Relaxed structures: P21/m PbTi3O7(001) on P63/mmc WSe2(0001)

3 cells of PbTi3O7(001) on 8 of WSe2(0001), with [100] along [11-20]; the film is strained by +0.2% and +0.1% in the plane and +0.0% along its normal. The learned potential PET-MAD placed the film on the substrate, for up to three pairs of terminations. DFT then relaxed up to 6 Å on each side of the interface, with the rest of the substrate held and the rest of the film rigid, and the same atoms of each slab alone.

The interface (84 O, 12 Pb, 64 Se, 36 Ti and 32 W atoms), relaxed in r2SCAN+rVV10:
228
Lattice="6.5986 0 0 0 11.4292 0 0 0 60.48" pbc="T T F"
Se 1.656 0.946 7.232
Se 4.955 0.946 7.232
Se 0.006 3.803 7.232
Se 3.306 3.803 7.232
Se 1.656 6.66 7.232
Se 4.955 6.66 7.232
Se 0.006 9.518 7.232
Se 3.306 9.518 7.232
W 0.004 1.898 8.895
W 3.303 1.898 8.895
W 1.653 4.755 8.895
W 4.953 4.755 8.895
W 0.004 7.613 8.895
W 3.303 7.613 8.895
W 1.653 10.47 8.895
W 4.953 10.47 8.895
Se 1.653 0.945 10.556
Se 4.953 0.945 10.556
Se 0.004 3.803 10.556
Se 3.303 3.803 10.556
Se 1.653 6.66 10.556
Se 4.953 6.66 10.556
Se 0.004 9.517 10.556
Se 3.303 9.517 10.556
Se 0 1.905 13.872
Se 3.299 1.905 13.872
Se 1.65 4.762 13.872
Se 4.949 4.762 13.872
Se 0 7.619 13.872
Se 3.299 7.619 13.872
Se 1.65 10.477 13.872
Se 4.949 10.477 13.872
W 1.65 0.952 15.538
W 4.949 0.952 15.538
W 0 3.81 15.538
W 3.299 3.81 15.538
W 1.65 6.667 15.538
W 4.949 6.667 15.538
W 0 9.524 15.538
W 3.299 9.524 15.538
Se 0 1.905 17.204
Se 3.299 1.905 17.204
Se 1.65 4.762 17.204
Se 4.949 4.762 17.204
Se 0 7.619 17.204
Se 3.299 7.619 17.204
Se 1.65 10.477 17.204
Se 4.949 10.477 17.204
Se 1.65 0.952 20.413
Se 4.949 0.952 20.413
Se 0 3.81 20.413
Se 3.299 3.81 20.413
Se 1.65 6.667 20.413
Se 4.949 6.667 20.413
Se 0 9.524 20.413
Se 3.299 9.524 20.413
W 0 1.905 22.08
W 3.299 1.905 22.08
W 1.65 4.762 22.08
W 4.949 4.762 22.08
W 0 7.619 22.08
W 3.299 7.619 22.08
W 1.65 10.477 22.08
W 4.949 10.477 22.08
Se 1.65 0.952 23.746
Se 4.949 0.952 23.746
Se 0 3.81 23.746
Se 3.299 3.81 23.746
Se 1.65 6.667 23.746
Se 4.949 6.667 23.746
Se 0 9.524 23.746
Se 3.299 9.524 23.746
Se 3.301 1.911 27.03
Se 6.595 1.911 27.034
Se 1.647 4.755 27.02
Se 4.943 4.764 27.016
Se 0.013 7.628 27.005
Se 3.308 7.628 26.996
Se 1.646 10.498 27.015
Se 4.943 10.491 27.011
W 1.653 0.965 28.696
W 4.944 0.954 28.699
W 3.296 3.814 28.694
W 6.588 3.821 28.692
W 1.667 6.671 28.666
W 4.954 6.68 28.668
W 3.294 9.526 28.67
W 6.597 9.536 28.671
Se 4.937 4.797 30.34
Se 0.032 7.626 30.322
Se 3.311 7.626 30.336
Se 4.935 10.46 30.335
Se 3.304 1.913 30.374
Se 6.597 1.913 30.362
Se 1.642 4.775 30.356
Se 1.64 10.48 30.351
O 5.468 0.049 33.071
O 5.473 3.77 33.067
O 5.376 7.625 33.075
O 2.525 0.009 33.564
O 2.529 3.81 33.566
O 2.458 7.625 33.573
Ti 0.548 0.008 33.744
Ti 0.55 3.81 33.742
Ti 0.486 7.624 33.713
O 0.57 5.721 34.018
O 0.569 9.528 34.017
O 0.627 1.91 34.058
Ti 4.087 0.01 34.361
Ti 4.091 3.81 34.361
Ti 4.029 7.624 34.364
O 4.43 1.909 34.94
O 4.406 5.716 34.925
O 4.405 9.533 34.926
O 6.45 0.002 35.519
O 6.447 3.817 35.517
O 6.438 7.624 35.504
Ti 6.591 1.91 35.946
Ti 6.585 5.723 35.935
Ti 6.584 9.524 35.935
O 3.546 0.007 36.348
O 3.548 3.812 36.348
O 3.543 7.624 36.353
O 1.589 5.719 36.63
O 1.589 9.524 36.63
O 1.589 1.909 36.656
Ti 3.525 1.91 36.806
Ti 3.523 5.716 36.803
Ti 3.523 9.532 36.803
O 5.474 5.726 37.449
O 5.474 9.531 37.449
O 5.474 1.914 37.457
O 3.253 1.91 38.625
O 3.253 5.72 38.625
O 3.253 9.53 38.625
Pb 1.534 0.013 38.883
Pb 1.534 3.823 38.883
Pb 1.534 7.632 38.883
Ti 5.13 1.934 39.406
Ti 5.13 5.744 39.406
Ti 5.13 9.553 39.406
O 4.91 0.002 39.696
O 4.91 3.812 39.696
O 4.91 7.622 39.696
O 0.312 1.887 39.897
O 0.312 5.697 39.897
O 0.312 9.506 39.897
O 2.355 0.037 41.07
O 2.355 3.847 41.07
O 2.355 7.656 41.07
O 4.353 1.915 41.268
O 4.353 5.724 41.268
O 4.353 9.534 41.268
Ti 4.137 3.789 41.556
Ti 4.137 7.598 41.556
Ti 4.137 11.408 41.556
Pb 1.134 1.895 42.086
Pb 1.134 5.705 42.086
Pb 1.134 9.514 42.086
O 6.011 0.012 42.341
O 6.011 3.822 42.341
O 6.011 7.632 42.341
O 3.765 0.001 43.52
O 3.765 3.811 43.52
O 3.765 7.621 43.52
Ti 5.735 0.035 44.14
Ti 5.735 3.844 44.14
Ti 5.735 7.654 44.14
O 1.066 0.038 44.406
O 1.066 3.848 44.406
O 1.066 7.658 44.406
O 5.663 1.924 44.546
O 5.663 5.733 44.546
O 5.663 9.543 44.546
Ti 2.685 3.784 45.102
Ti 2.685 7.594 45.102
Ti 2.685 11.404 45.102
O 2.943 1.899 45.568
O 2.943 5.709 45.568
O 2.943 9.518 45.568
O 4.794 0.017 46.018
O 4.794 3.827 46.018
O 4.794 7.636 46.018
Ti 5.048 1.942 46.481
Ti 5.048 5.752 46.481
Ti 5.048 9.562 46.481
O 2.073 3.802 47.037
O 2.073 7.612 47.037
O 2.073 11.422 47.037
O 0.072 1.884 47.175
O 0.072 5.694 47.175
O 0.072 9.504 47.175
Ti 1.996 1.878 47.442
Ti 1.996 5.688 47.442
Ti 1.996 9.497 47.442
O 3.989 1.908 48.06
O 3.989 5.718 48.06
O 3.989 9.527 48.06
O 1.749 1.892 49.237
O 1.749 5.702 49.237
O 1.749 9.512 49.237
Pb 0.093 3.802 49.839
Pb 0.093 7.612 49.839
Pb 0.093 11.421 49.839
Ti 3.639 1.903 49.956
Ti 3.639 5.712 49.956
Ti 3.639 9.522 49.956
O 3.419 3.805 50.225
O 3.419 7.615 50.225
O 3.419 11.424 50.225
O 5.379 1.898 50.678
O 5.379 5.707 50.678
O 5.379 9.517 50.678
O 2.854 1.901 51.753
O 2.854 5.711 51.753
O 2.854 9.521 51.753
Ti 2.669 3.808 52.039
Ti 2.669 7.617 52.039
Ti 2.669 11.427 52.039
O 0.842 0.002 52.08
O 0.842 3.812 52.08
O 0.842 7.621 52.08
Pb 5.513 1.888 52.992
Pb 5.513 5.698 52.992
Pb 5.513 9.507 52.992
O 4.029 3.804 53.252
O 4.029 7.613 53.252
O 4.029 11.423 53.252

The strained slab of P21/m PbTi3O7(001) alone (84 O, 12 Pb and 36 Ti atoms), relaxed in r2SCAN+rVV10:
132
Lattice="6.5986 0 0 0 11.4292 0 0 0 33.6" pbc="T T F"
O 5.501 0.004 6.699
O 5.501 3.814 6.699
O 5.501 7.624 6.699
O 2.532 0.005 7.194
O 2.533 3.814 7.195
O 2.532 7.624 7.195
Ti 0.554 0.004 7.41
Ti 0.554 3.814 7.41
Ti 0.554 7.624 7.41
O 0.625 1.91 7.708
O 0.625 5.719 7.708
O 0.625 9.529 7.708
Ti 4.098 0.004 7.982
Ti 4.098 3.814 7.982
Ti 4.098 7.624 7.982
O 4.433 1.909 8.564
O 4.433 5.719 8.564
O 4.433 9.529 8.564
O 6.444 0.005 9.176
O 6.444 3.814 9.175
O 6.444 7.624 9.176
Ti 6.592 1.91 9.595
Ti 6.592 5.719 9.595
Ti 6.592 9.529 9.595
O 3.549 0.004 9.972
O 3.549 3.814 9.972
O 3.549 7.624 9.972
O 1.591 1.908 10.304
O 1.591 5.717 10.304
O 1.591 9.527 10.304
Ti 3.527 1.91 10.441
Ti 3.527 5.72 10.441
Ti 3.527 9.529 10.441
O 5.471 1.914 11.098
O 5.471 5.723 11.098
O 5.471 9.533 11.098
O 3.257 1.909 12.267
O 3.257 5.719 12.267
O 3.257 9.529 12.267
Pb 1.538 0.012 12.524
Pb 1.538 3.822 12.524
Pb 1.538 7.632 12.524
Ti 5.134 1.933 13.048
Ti 5.134 5.743 13.048
Ti 5.134 9.553 13.048
O 4.914 0.002 13.338
O 4.914 3.812 13.338
O 4.914 7.621 13.338
O 0.316 1.886 13.538
O 0.316 5.696 13.538
O 0.316 9.506 13.538
O 2.359 0.036 14.712
O 2.359 3.846 14.712
O 2.359 7.656 14.712
O 4.357 1.914 14.91
O 4.357 5.724 14.91
O 4.357 9.534 14.91
Ti 4.141 3.788 15.198
Ti 4.141 7.598 15.198
Ti 4.141 11.408 15.198
Pb 1.138 1.894 15.727
Pb 1.138 5.704 15.727
Pb 1.138 9.514 15.727
O 6.015 0.012 15.983
O 6.015 3.821 15.983
O 6.015 7.631 15.983
O 3.768 0.001 17.161
O 3.768 3.81 17.161
O 3.768 7.62 17.161
Ti 5.739 0.034 17.782
Ti 5.739 3.844 17.782
Ti 5.739 7.654 17.782
O 1.07 0.038 18.048
O 1.07 3.847 18.048
O 1.07 7.657 18.048
O 5.667 1.923 18.187
O 5.667 5.733 18.187
O 5.667 9.542 18.187
Ti 2.689 3.784 18.743
Ti 2.689 7.594 18.743
Ti 2.689 11.403 18.743
O 2.947 1.898 19.209
O 2.947 5.708 19.209
O 2.947 9.518 19.209
O 4.798 0.017 19.66
O 4.798 3.826 19.66
O 4.798 7.636 19.66
Ti 5.052 1.942 20.123
Ti 5.052 5.751 20.123
Ti 5.052 9.561 20.123
O 2.077 3.802 20.679
O 2.077 7.611 20.679
O 2.077 11.421 20.679
O 0.076 1.884 20.817
O 0.076 5.693 20.817
O 0.076 9.503 20.817
Ti 2 1.877 21.084
Ti 2 5.687 21.084
Ti 2 9.497 21.084
O 3.993 1.907 21.702
O 3.993 5.717 21.702
O 3.993 9.527 21.702
O 1.753 1.892 22.878
O 1.753 5.701 22.878
O 1.753 9.511 22.878
Pb 0.097 3.801 23.481
Pb 0.097 7.611 23.481
Pb 0.097 11.421 23.481
Ti 3.643 1.902 23.597
Ti 3.643 5.712 23.597
Ti 3.643 9.522 23.597
O 3.423 3.804 23.867
O 3.423 7.614 23.867
O 3.423 11.424 23.867
O 5.383 1.897 24.32
O 5.383 5.707 24.32
O 5.383 9.516 24.32
O 2.858 1.901 25.395
O 2.858 5.71 25.395
O 2.858 9.52 25.395
O 0.846 0.001 25.722
O 0.846 3.811 25.722
Ti 2.673 3.807 25.681
O 0.846 7.621 25.722
Ti 2.673 7.617 25.681
Ti 2.673 11.426 25.681
Pb 5.517 1.887 26.634
Pb 5.517 5.697 26.634
Pb 5.517 9.507 26.634
O 4.034 3.803 26.894
O 4.034 7.613 26.894
O 4.034 11.423 26.894

The interface (84 O, 12 Pb, 64 Se, 36 Ti and 32 W atoms), relaxed in r2SCAN+rVV10:
228
Lattice="6.5986 0 0 0 11.4292 0 0 0 60.48" pbc="T T F"
Se 1.656 0.946 7.088
Se 4.955 0.946 7.088
Se 0.006 3.803 7.088
Se 3.306 3.803 7.088
Se 1.656 6.66 7.088
Se 4.955 6.66 7.088
Se 0.006 9.518 7.088
Se 3.306 9.518 7.088
W 0.004 1.898 8.751
W 3.303 1.898 8.751
W 1.653 4.755 8.751
W 4.953 4.755 8.751
W 0.004 7.613 8.751
W 3.303 7.613 8.751
W 1.653 10.47 8.751
W 4.953 10.47 8.751
Se 1.653 0.945 10.412
Se 4.953 0.945 10.412
Se 0.004 3.803 10.412
Se 3.303 3.803 10.412
Se 1.653 6.66 10.412
Se 4.953 6.66 10.412
Se 0.004 9.517 10.412
Se 3.303 9.517 10.412
Se 0 1.905 13.727
Se 3.299 1.905 13.727
Se 1.65 4.762 13.727
Se 4.949 4.762 13.727
Se 0 7.619 13.727
Se 3.299 7.619 13.727
Se 1.65 10.477 13.727
Se 4.949 10.477 13.727
W 1.65 0.952 15.394
W 4.949 0.952 15.394
W 0 3.81 15.394
W 3.299 3.81 15.394
W 1.65 6.667 15.394
W 4.949 6.667 15.394
W 0 9.524 15.394
W 3.299 9.524 15.394
Se 0 1.905 17.06
Se 3.299 1.905 17.06
Se 1.65 4.762 17.06
Se 4.949 4.762 17.06
Se 0 7.619 17.06
Se 3.299 7.619 17.06
Se 1.65 10.477 17.06
Se 4.949 10.477 17.06
Se 1.65 0.952 20.269
Se 4.949 0.952 20.269
Se 0 3.81 20.269
Se 3.299 3.81 20.269
Se 1.65 6.667 20.269
Se 4.949 6.667 20.269
Se 0 9.524 20.269
Se 3.299 9.524 20.269
W 0 1.905 21.936
W 3.299 1.905 21.936
W 1.65 4.762 21.936
W 4.949 4.762 21.936
W 0 7.619 21.936
W 3.299 7.619 21.936
W 1.65 10.477 21.936
W 4.949 10.477 21.936
Se 1.65 0.952 23.602
Se 4.949 0.952 23.602
Se 0 3.81 23.602
Se 3.299 3.81 23.602
Se 1.65 6.667 23.602
Se 4.949 6.667 23.602
Se 0 9.524 23.602
Se 3.299 9.524 23.602
Se 0.009 1.932 26.887
Se 3.308 1.929 26.894
Se 1.661 4.793 26.883
Se 4.963 4.793 26.885
Se 0.016 7.652 26.885
Se 3.315 7.651 26.892
Se 1.66 10.504 26.891
Se 4.963 10.506 26.892
W 3.308 3.845 28.548
W 1.65 0.976 28.557
W 4.966 0.983 28.559
W 0.016 3.837 28.552
W 1.661 6.694 28.552
W 4.969 6.701 28.553
W 0.015 9.551 28.56
W 3.311 9.557 28.557
Se 0.011 1.941 30.23
Se 3.3 1.936 30.204
Se 1.661 4.792 30.226
Se 4.965 4.792 30.203
Se 0.021 7.646 30.223
Se 3.313 7.649 30.221
Se 1.661 10.504 30.235
Se 4.963 10.506 30.22
O 5.994 0.218 33.087
O 5.838 3.946 33.227
O 5.678 7.703 33.309
Pb 4.455 1.988 33.461
Pb 4.208 5.77 33.493
Pb 3.928 9.528 33.575
O 2.405 7.825 34.341
Ti 0.596 0.12 34.387
O 2.454 0.05 34.383
Ti 0.611 3.946 34.434
O 2.446 3.961 34.386
Ti 0.499 7.756 34.413
O 0.437 2.04 34.725
O 0.445 5.854 34.724
O 0.37 9.653 34.698
O 4.482 2.037 35.816
O 4.471 5.826 35.801
O 4.434 9.618 35.825
O 6.387 0.126 36.206
O 6.447 3.941 36.234
O 6.414 7.75 36.228
Ti 6.224 2.03 36.506
Ti 6.214 5.844 36.505
Ti 6.195 9.669 36.493
Pb 3.164 3.916 36.644
Pb 3.155 0.134 36.659
Pb 3.118 7.726 36.677
O 1.51 2.002 37.225
O 1.503 5.842 37.229
O 1.493 9.647 37.22
O 5.87 2.044 38.407
O 5.862 5.851 38.403
O 5.859 9.662 38.404
Ti 1.249 2.011 39.024
Ti 1.249 5.821 39.024
Ti 1.249 9.63 39.024
O 3.18 2.007 39.29
O 3.18 5.817 39.29
O 3.18 9.627 39.29
O 1.178 0.122 39.43
O 1.178 3.932 39.43
O 1.178 7.741 39.43
Ti 4.798 2.071 39.986
Ti 4.798 5.88 39.986
Ti 4.798 9.69 39.986
O 5.056 0.147 40.452
O 5.056 3.956 40.452
O 5.056 7.766 40.452
O 0.308 2.028 40.902
O 0.308 5.838 40.902
O 0.308 9.648 40.902
Ti 0.563 0.103 41.365
Ti 0.563 3.913 41.365
Ti 0.563 7.723 41.365
O 4.186 2.053 41.921
O 4.186 5.863 41.921
O 4.186 9.672 41.921
O 2.185 0.161 42.059
O 2.185 3.971 42.059
O 2.185 7.781 42.059
Ti 4.109 0.168 42.326
Ti 4.109 3.977 42.326
Ti 4.109 7.787 42.326
O 6.088 0.134 42.949
O 6.088 3.943 42.949
O 6.088 7.753 42.949
O 3.838 0.135 44.126
O 3.838 3.945 44.126
O 3.838 7.755 44.126
Pb 2.119 2.033 44.383
Pb 2.119 5.842 44.383
Pb 2.119 9.652 44.383
Ti 5.715 0.112 44.907
Ti 5.715 3.921 44.907
Ti 5.715 7.731 44.907
O 5.495 2.043 45.197
O 5.495 5.853 45.197
O 5.495 9.663 45.197
O 0.897 0.159 45.398
O 0.897 3.968 45.398
O 0.897 7.778 45.398
O 2.94 2.009 46.571
O 2.94 5.818 46.571
O 2.94 9.628 46.571
O 4.938 0.131 46.769
O 4.938 3.941 46.769
O 4.938 7.75 46.769
Ti 4.722 2.067 47.057
Ti 4.722 5.876 47.057
Ti 4.722 9.686 47.057
Pb 1.719 0.15 47.586
Pb 1.719 3.96 47.586
Pb 1.719 7.77 47.586
O 6.596 2.033 47.842
O 6.596 5.843 47.842
O 6.596 9.653 47.842
O 4.39 2.05 49.003
O 4.39 5.86 49.003
O 4.39 9.67 49.003
Ti 6.344 2.036 49.666
Ti 6.344 5.846 49.666
Ti 6.344 9.656 49.666
O 1.675 2.043 49.789
O 1.675 5.853 49.789
O 1.675 9.663 49.789
O 6.318 0.139 50.132
O 6.318 3.949 50.132
O 6.318 7.759 50.132
Ti 3.272 2.046 50.503
Ti 3.272 5.856 50.503
Ti 3.272 9.665 50.503
O 3.416 0.141 50.913
O 3.416 3.95 50.913
O 3.416 7.76 50.913
O 5.434 2.044 51.546
O 5.434 5.853 51.546
O 5.434 9.663 51.546
Ti 5.753 0.139 52.127
Ti 5.753 3.949 52.127
Ti 5.753 7.758 52.127
O 2.624 2.045 52.381
O 2.624 5.855 52.381
O 2.624 9.664 52.381
Ti 2.685 0.146 52.673
Ti 2.685 3.955 52.673
Ti 2.685 7.765 52.673
O 0.728 0.137 52.921
O 0.728 3.947 52.921
O 0.728 7.757 52.921
O 4.334 0.137 53.399
O 4.334 3.947 53.399
O 4.334 7.757 53.399

The strained slab of P21/m PbTi3O7(001) alone (84 O, 12 Pb and 36 Ti atoms), relaxed in r2SCAN+rVV10:
132
Lattice="6.5986 0 0 0 11.4292 0 0 0 33.6" pbc="T T F"
O 5.783 0.128 6.725
O 5.783 3.937 6.725
O 5.783 7.746 6.725
Pb 4.301 2.03 6.967
Pb 4.301 5.84 6.967
Pb 4.302 9.65 6.967
Ti 0.571 0.127 7.918
O 2.409 0.126 7.875
Ti 0.571 3.937 7.918
O 2.409 3.937 7.875
Ti 0.571 7.747 7.918
O 2.409 7.747 7.875
O 0.391 2.032 8.196
O 0.391 5.842 8.196
O 0.391 9.652 8.196
O 4.47 2.029 9.276
O 4.47 5.838 9.276
O 4.47 9.648 9.276
O 6.431 0.127 9.726
O 6.431 3.937 9.726
O 6.431 7.746 9.726
Ti 6.209 2.034 9.998
Ti 6.209 5.844 9.998
Ti 6.209 9.654 9.998
Pb 3.14 0.127 10.12
Pb 3.14 3.937 10.12
Pb 3.14 7.747 10.12
O 1.499 2.025 10.712
O 1.499 5.835 10.712
O 1.499 9.644 10.712
O 5.859 2.041 11.892
O 5.859 5.85 11.892
O 5.859 9.66 11.892
Ti 1.246 2.013 12.514
Ti 1.246 5.823 12.514
Ti 1.246 9.632 12.514
O 3.177 2.009 12.78
O 3.177 5.819 12.78
O 3.177 9.629 12.78
O 1.175 0.124 12.919
O 1.175 3.934 12.919
O 1.175 7.743 12.919
Ti 4.795 2.073 13.475
Ti 4.795 5.882 13.475
Ti 4.795 9.692 13.475
O 5.054 0.149 13.942
O 5.054 3.958 13.942
O 5.054 7.768 13.942
O 0.306 2.03 14.392
O 0.306 5.84 14.392
O 0.306 9.65 14.392
Ti 0.56 0.105 14.855
Ti 0.56 3.915 14.855
Ti 0.56 7.725 14.855
O 4.184 2.055 15.411
O 4.184 5.865 15.411
O 4.184 9.674 15.411
O 2.182 0.163 15.549
O 2.182 3.973 15.549
O 2.182 7.783 15.549
Ti 4.106 0.17 15.816
Ti 4.106 3.979 15.816
Ti 4.106 7.789 15.816
O 6.086 0.136 16.439
O 6.086 3.946 16.439
O 6.086 7.755 16.439
O 3.835 0.137 17.616
O 3.835 3.947 17.616
O 3.835 7.757 17.616
Pb 2.116 2.035 17.873
Pb 2.116 5.844 17.873
Pb 2.116 9.654 17.873
Ti 5.713 0.114 18.397
Ti 5.713 3.923 18.397
Ti 5.713 7.733 18.397
O 5.492 2.045 18.687
O 5.492 5.855 18.687
O 5.492 9.665 18.687
O 0.894 0.161 18.887
O 0.894 3.97 18.887
O 0.894 7.78 18.887
O 2.937 2.01 20.061
O 2.937 5.82 20.061
O 2.937 9.63 20.061
O 4.936 0.133 20.258
O 4.936 3.942 20.258
O 4.936 7.752 20.258
Ti 4.719 2.068 20.547
Ti 4.719 5.878 20.547
Ti 4.719 9.688 20.547
Pb 1.716 0.152 21.076
Pb 1.716 3.962 21.076
Pb 1.716 7.772 21.076
O 6.594 2.035 21.331
O 6.594 5.845 21.331
O 6.594 9.655 21.331
O 4.387 2.052 22.493
O 4.387 5.862 22.493
O 4.387 9.672 22.493
Ti 6.342 2.038 23.156
Ti 6.342 5.848 23.156
Ti 6.342 9.658 23.156
O 1.672 2.045 23.279
O 1.672 5.855 23.279
O 1.672 9.665 23.279
O 6.315 0.141 23.621
O 6.315 3.951 23.621
O 6.315 7.761 23.621
Ti 3.269 2.048 23.993
Ti 3.269 5.858 23.993
Ti 3.269 9.667 23.993
O 3.414 0.142 24.403
O 3.414 3.952 24.403
O 3.414 7.762 24.403
O 5.431 2.046 25.036
O 5.431 5.855 25.036
O 5.431 9.665 25.036
Ti 5.75 0.141 25.616
Ti 5.75 3.951 25.616
Ti 5.75 7.76 25.616
O 2.621 2.047 25.871
O 2.621 5.857 25.871
O 2.621 9.666 25.871
Ti 2.682 0.148 26.163
Ti 2.682 3.957 26.163
Ti 2.682 7.767 26.163
O 0.725 0.139 26.411
O 0.725 3.949 26.411
O 0.725 7.759 26.411
O 4.332 0.139 26.888
O 4.332 3.949 26.888
O 4.332 7.759 26.888
